Relaxed structures: FeMoO4

Films of FeMoO4 with (001) faces were cut to different thicknesses. Each has the bulk's composition, and bare surfaces. The in-plane lattice was held at the bulk's, and all atoms relaxed.

FeMoO4 (P2/c), spin-polarized, relaxed in r2SCAN:
{"group": "P2/c", "cell": {"a": 4.628, "b": 5.643, "c": 4.913, "beta": 90.22}, "sites": [["Fe", "2e", 0, 0.1714, 0.75], ["Mo", "2f", 0.5, 0.3173, 0.25], ["O", "4g", 0.2379, 0.1193, 0.4046], ["O", "4g", 0.2769, 0.3898, 0.9304]]}

The (001) surface of FeMoO4 (P2/c), 4.9 Å film, spin-polarized, relaxed in r2SCAN:
12
Lattice="4.6296 0 0 0 5.6509 0 0 0 17.1607" pbc="T T F"
O 3.213 2.823 6.41
O 3.209 0.027 6.485
Mo 2.685 4.229 7.34
Fe 4.119 1.445 7.434
O 0.936 4.244 7.632
O 1.26 1.446 8.125
O 3.283 4.205 9.036
O 3.607 1.407 9.528
Fe 0.424 4.206 9.727
Mo 1.858 1.422 9.821
O 1.334 5.624 10.676
O 1.33 2.828 10.75

The (001) surface of FeMoO4 (P2/c), 4.9 Å film, spin-polarized, relaxed in PBEsol:
12
Lattice="4.6032 0 0 0 5.6154 0 0 0 17.1607" pbc="T T F"
O 3.244 2.782 6.437
O 3.257 0.032 6.484
Mo 2.734 4.204 7.366
Fe 3.973 1.427 7.543
O 0.963 4.227 7.664
O 1.165 1.429 8.099
O 3.352 4.187 9.062
O 3.554 1.388 9.497
Fe 0.544 4.188 9.618
Mo 1.783 1.411 9.795
O 1.273 2.833 10.724
O 1.26 5.583 10.677

The (001) surface of FeMoO4 (P2/c), 7.3 Å film, spin-polarized, relaxed in r2SCAN:
18
Lattice="4.6296 0 0 0 5.6509 0 0 0 19.6058" pbc="T T F"
O 2.322 2.849 6.039
O 3.424 5.314 6.524
Mo 2.524 3.976 7.284
Fe 4.627 0.754 7.58
O 0.999 4.722 7.911
O 1.204 2.011 8.305
O 3.405 3.288 8.782
O 3.416 0.411 9.101
Mo 2.261 1.684 9.803
Fe 4.576 4.599 9.803
O 1.105 0.411 10.505
O 1.116 3.288 10.824
O 3.317 2.011 11.301
O 3.523 4.722 11.695
Fe 4.524 0.754 12.025
Mo 1.997 3.976 12.322
O 1.097 5.314 13.081
O 2.199 2.849 13.567

The (001) surface of FeMoO4 (P2/c), 7.3 Å film, spin-polarized, relaxed in PBEsol:
18
Lattice="4.6032 0 0 0 5.6154 0 0 0 19.6058" pbc="T T F"
O 2.397 2.806 6.037
O 3.394 5.31 6.542
Mo 2.529 3.937 7.29
Fe 0.009 0.696 7.61
O 0.972 4.658 7.878
O 1.187 1.959 8.257
O 3.347 3.295 8.86
O 3.405 0.478 9.119
Mo 2.248 1.729 9.803
Fe 4.549 4.595 9.803
O 1.09 0.478 10.486
O 1.149 3.295 10.746
O 3.308 1.959 11.349
O 3.524 4.658 11.728
Fe 4.487 0.696 11.996
Mo 1.967 3.937 12.316
O 1.102 5.31 13.064
O 2.098 2.806 13.569

The (001) surface of FeMoO4 (P2/c), 9.8 Å film, spin-polarized, relaxed in r2SCAN:
24
Lattice="4.6296 0 0 0 5.6509 0 0 0 22.0508" pbc="T T F"
O 2.313 3.011 5.994
O 3.328 5.506 6.514
Mo 2.458 4.138 7.248
Fe 4.533 0.927 7.546
O 0.924 4.891 7.866
O 1.135 2.154 8.22
O 3.351 3.487 8.746
O 3.362 0.699 9.129
Mo 2.109 1.872 9.767
Fe 4.599 4.731 9.77
O 0.964 0.685 10.54
O 1.279 3.486 10.619
O 3.221 2.165 11.432
O 3.536 4.966 11.511
Fe 4.53 0.92 12.281
Mo 2.39 3.779 12.284
O 1.137 4.952 12.921
O 1.148 2.164 13.304
O 3.365 3.497 13.831
O 3.576 0.76 14.185
Fe 4.596 4.724 14.504
Mo 2.042 1.513 14.803
O 1.172 0.145 15.537
O 2.187 2.64 16.057

The (001) surface of FeMoO4 (P2/c), 9.8 Å film, spin-polarized, relaxed in PBEsol:
24
Lattice="4.6032 0 0 0 5.6154 0 0 0 22.0508" pbc="T T F"
O 2.388 2.905 6.03
O 3.348 5.443 6.497
Mo 2.509 4.064 7.261
Fe 4.525 0.801 7.602
O 0.946 4.785 7.86
O 1.132 2.041 8.223
O 3.345 3.434 8.802
O 3.368 0.692 9.15
Fe 4.567 4.743 9.741
Mo 2.091 1.872 9.787
O 0.989 0.682 10.563
O 1.267 3.483 10.586
O 3.207 2.133 11.464
O 3.485 4.933 11.488
Fe 4.51 0.872 12.31
Mo 2.383 3.744 12.264
O 1.106 4.923 12.901
O 1.129 2.181 13.248
O 3.342 3.574 13.828
O 3.528 0.83 14.191
Fe 4.552 4.814 14.449
Mo 1.965 1.551 14.79
O 1.126 0.172 15.554
O 2.086 2.71 16.021
